Relaxed surfaces of Mn2O3 (R-3)

Miller indices refer to the conventional cell with roughly a = 5.0 Å, c = 14.1 Å. A slab's termination, or an adsorbate's site, needn't be the most stable one. Unless it was free, the lattice is the bulk crystal's, which may come from another functional.

A (0001) slab with OH added as an adsorbate (1 H, 8 Mn and 13 O atoms, net moment 1 μB), relaxed in r2SCAN+U with the first 6 atoms held:
22
Lattice="5.006 0 0 -2.503 4.3353 0 0 0 22.9054" pbc="T T F"
Mn 2.497 4.329 6.337
O 3.094 0.014 6.748
O 3.435 2.67 6.748
O 0.963 1.636 6.751
Mn -0.005 2.886 7.744
Mn 2.499 1.441 7.851
O -0.881 1.615 8.875
O 1.54 2.767 8.873
O -0.669 4.285 8.873
Mn 5.004 0.002 9.799
Mn 0.007 2.894 10.608
O 3.493 0.164 11.481
O 0.916 1.235 11.472
O 3.126 2.945 11.474
Mn 2.51 1.456 12.507
Mn 0.012 0.005 12.623
O 1.619 0.131 13.58
O 4.138 1.411 13.552
O 1.816 2.866 13.574
Mn 0.021 2.921 14.334
O 0.438 3.616 15.921
H 2.822 0.227 16.056

A (0001) slab with OH added as an adsorbate (1 H, 8 Mn and 13 O atoms, net moment 1 μB), relaxed in r2SCAN+U with the first 6 atoms held:
22
Lattice="5.006 0 0 -2.503 4.3353 0 0 0 22.9054" pbc="T T F"
Mn 2.497 4.329 6.337
O 3.094 0.014 6.748
O 3.435 2.67 6.748
O 0.963 1.636 6.751
Mn -0.005 2.886 7.744
Mn 2.499 1.441 7.851
O -0.881 1.613 8.875
O 1.54 2.767 8.872
O -0.669 4.285 8.874
Mn 5.004 0.001 9.801
Mn 0.006 2.893 10.609
O 3.489 0.165 11.485
O 0.914 1.235 11.474
O 3.122 2.947 11.474
Mn 2.509 1.461 12.51
Mn 0.008 0.01 12.625
O 4.138 1.418 13.546
O 1.613 0.134 13.588
O 1.815 2.867 13.577
Mn 0.016 2.929 14.334
O 0.456 3.647 15.911
H 2.614 0.193 16.086

A (0001) slab with O added as an adsorbate (8 Mn and 13 O atoms, net moment 4 μB), relaxed in r2SCAN+U with the first 6 atoms held:
21
Lattice="5.006 0 0 -2.503 4.3353 0 0 0 22.9054" pbc="T T F"
Mn 2.497 4.329 6.337
O 3.094 0.014 6.748
O 3.435 2.67 6.748
O 0.963 1.636 6.751
Mn -0.005 2.886 7.744
Mn 2.499 1.441 7.851
O -0.886 1.614 8.872
O 1.538 2.765 8.88
O -0.662 4.284 8.876
Mn -2.501 4.332 9.792
Mn 0.005 2.885 10.619
O 0.814 1.179 11.438
O 3.512 0.153 11.53
O 3.115 2.946 11.488
Mn 2.536 1.437 12.55
Mn -2.467 4.333 12.609
O 1.709 2.883 13.625
O -0.797 4.279 13.591
O -0.666 1.436 13.688
Mn 0.068 2.892 14.335
O 0.068 2.948 15.881

A (0001) slab with O added as an adsorbate (8 Mn and 13 O atoms), relaxed in r2SCAN+U with the first 6 atoms held:
21
Lattice="5.006 0 0 -2.503 4.3353 0 0 0 22.9054" pbc="T T F"
Mn 2.497 4.329 6.337
O 3.094 0.014 6.748
O 3.435 2.67 6.748
O 0.963 1.636 6.751
Mn -0.005 2.886 7.744
Mn 2.499 1.441 7.851
O -0.882 1.614 8.877
O 1.541 2.768 8.872
O -0.671 4.285 8.874
Mn 2.502 4.333 9.801
Mn -0.003 2.913 10.607
O 3.51 0.178 11.47
O 0.93 1.285 11.477
O 3.143 2.972 11.508
Mn 2.55 1.433 12.515
Mn 0.047 0.088 12.624
O 1.608 0.196 13.604
O 4.081 1.352 13.593
O 1.79 2.919 13.568
Mn -0.152 2.933 14.534
O 1.832 2.898 15.011

A (0001) slab with O added as an adsorbate (8 Mn and 13 O atoms, net moment 2 μB), relaxed in r2SCAN+U with the first 6 atoms held:
21
Lattice="5.006 0 0 -2.503 4.3353 0 0 0 22.9054" pbc="T T F"
Mn 2.497 4.329 6.337
O 3.094 0.014 6.748
O 3.435 2.67 6.748
O 0.963 1.636 6.751
Mn -0.005 2.886 7.744
Mn 2.499 1.441 7.851
O -0.881 1.614 8.874
O 1.54 2.767 8.871
O -0.669 4.285 8.874
Mn 5.005 0.001 9.797
Mn 0.003 2.891 10.615
O 3.493 0.175 11.475
O 0.912 1.227 11.473
O 3.107 2.939 11.467
Mn 2.498 1.456 12.509
Mn 2.498 4.332 12.622
O 1.646 0.073 13.555
O 4.123 1.397 13.554
O 1.777 2.875 13.555
Mn -0.028 2.896 14.344
O 0.406 2.903 15.874

A (0001) slab with O2H added as an adsorbate (1 H, 8 Mn and 14 O atoms, net moment 1 μB), relaxed in r2SCAN+U with the first 6 atoms held:
23
Lattice="5.006 0 0 -2.503 4.3353 0 0 0 22.9054" pbc="T T F"
Mn 2.497 4.329 6.337
O 3.094 0.014 6.748
O 3.435 2.67 6.748
O 0.963 1.636 6.751
Mn -0.005 2.886 7.744
Mn 2.499 1.441 7.851
O -0.881 1.614 8.877
O 1.539 2.768 8.873
O -0.67 4.284 8.876
Mn 5.004 0.002 9.798
Mn 0.001 2.891 10.604
O 3.486 0.162 11.481
O 0.905 1.236 11.476
O 3.113 2.944 11.467
Mn 2.5 1.462 12.505
Mn 2.497 4.334 12.623
O 4.117 1.402 13.549
O 1.619 0.111 13.576
O 1.817 2.869 13.582
Mn -0.054 2.922 14.354
O 0.447 3.732 15.946
H 1.517 2.161 16.212
O 0.559 2.334 16.267

A (0001) slab with O2H added as an adsorbate (1 H, 8 Mn and 14 O atoms, net moment 1 μB), relaxed in r2SCAN+U with the first 6 atoms held:
23
Lattice="5.006 0 0 -2.503 4.3353 0 0 0 22.9054" pbc="T T F"
Mn 2.497 4.329 6.337
O 3.094 0.014 6.748
O 3.435 2.67 6.748
O 0.963 1.636 6.751
Mn -0.005 2.886 7.744
Mn 2.499 1.441 7.851
O -0.881 1.613 8.874
O 1.54 2.766 8.874
O -0.67 4.285 8.873
Mn 2.501 4.334 9.804
Mn -0.001 2.894 10.602
O 3.482 0.168 11.479
O 0.897 1.24 11.48
O 3.135 2.941 11.49
Mn 2.498 1.446 12.513
Mn -0.001 0.009 12.63
O 1.608 0.154 13.6
O 4.075 1.322 13.602
O 1.76 2.878 13.554
Mn -0.007 2.894 14.31
O -0.624 2.88 16.051
H 2.963 1.699 16.323
O 3.042 2.668 16.344

A (0001) slab with O2H added as an adsorbate (1 H, 8 Mn and 14 O atoms, net moment 1 μB), relaxed in r2SCAN+U with the first 6 atoms held:
23
Lattice="5.006 0 0 -2.503 4.3353 0 0 0 22.9054" pbc="T T F"
Mn 2.497 4.329 6.337
O 3.094 0.014 6.748
O 3.435 2.67 6.748
O 0.963 1.636 6.751
Mn -0.005 2.886 7.744
Mn 2.499 1.441 7.851
O -0.885 1.616 8.875
O 1.538 2.769 8.87
O -0.671 4.288 8.873
Mn 5.004 0.001 9.797
Mn -0.004 2.889 10.615
O 3.488 0.16 11.478
O 0.908 1.226 11.476
O 3.107 2.93 11.468
Mn 2.486 1.447 12.511
Mn 2.493 4.319 12.621
O 1.632 0.072 13.563
O 4.098 1.363 13.573
O 1.793 2.868 13.568
Mn -0.077 2.861 14.375
O 0.176 2.194 16.104
O 0.468 3.601 16.247
H -0.353 3.967 16.625

A (0001) slab with O2H added as an adsorbate (1 H, 8 Mn and 14 O atoms, net moment 1 μB), relaxed in r2SCAN+U with the first 6 atoms held:
23
Lattice="5.006 0 0 -2.503 4.3353 0 0 0 22.9054" pbc="T T F"
Mn 2.497 4.329 6.337
O 3.094 0.014 6.748
O 3.435 2.67 6.748
O 0.963 1.636 6.751
Mn -0.005 2.886 7.744
Mn 2.499 1.441 7.851
O -0.881 1.614 8.875
O 1.54 2.767 8.872
O -0.669 4.286 8.874
Mn 5.005 0.001 9.8
Mn 0.003 2.892 10.609
O 3.486 0.163 11.486
O 0.907 1.239 11.482
O 3.114 2.947 11.47
Mn 2.501 1.465 12.51
Mn 5.001 0.002 12.627
O 1.62 0.115 13.587
O 4.113 1.4 13.556
O 1.821 2.872 13.584
Mn -0.059 2.921 14.362
O 0.476 3.691 15.966
H 1.58 2.13 16.113
O 0.623 2.285 16.223

A (0001) slab (8 Mn and 12 O atoms), relaxed in r2SCAN+U with the first 6 atoms held:
20
Lattice="5.006 0 0 -2.503 4.3353 0 0 0 22.9054" pbc="T T F"
Mn 2.497 4.329 6.337
O 3.094 0.014 6.748
O 3.435 2.67 6.748
O 0.963 1.636 6.751
Mn -0.005 2.886 7.744
Mn 2.499 1.441 7.851
O -0.881 1.613 8.878
O 1.54 2.767 8.876
O -0.67 4.286 8.878
Mn 5.004 0 9.827
Mn 0 2.893 10.569
O 3.465 0.127 11.519
O 0.88 1.279 11.517
O 3.17 2.942 11.518
Mn 2.505 1.452 12.546
Mn 0.002 0.007 12.653
O 1.569 0.224 13.65
O 4.04 1.258 13.647
O 1.909 2.878 13.648
Mn 0.003 2.899 14.064
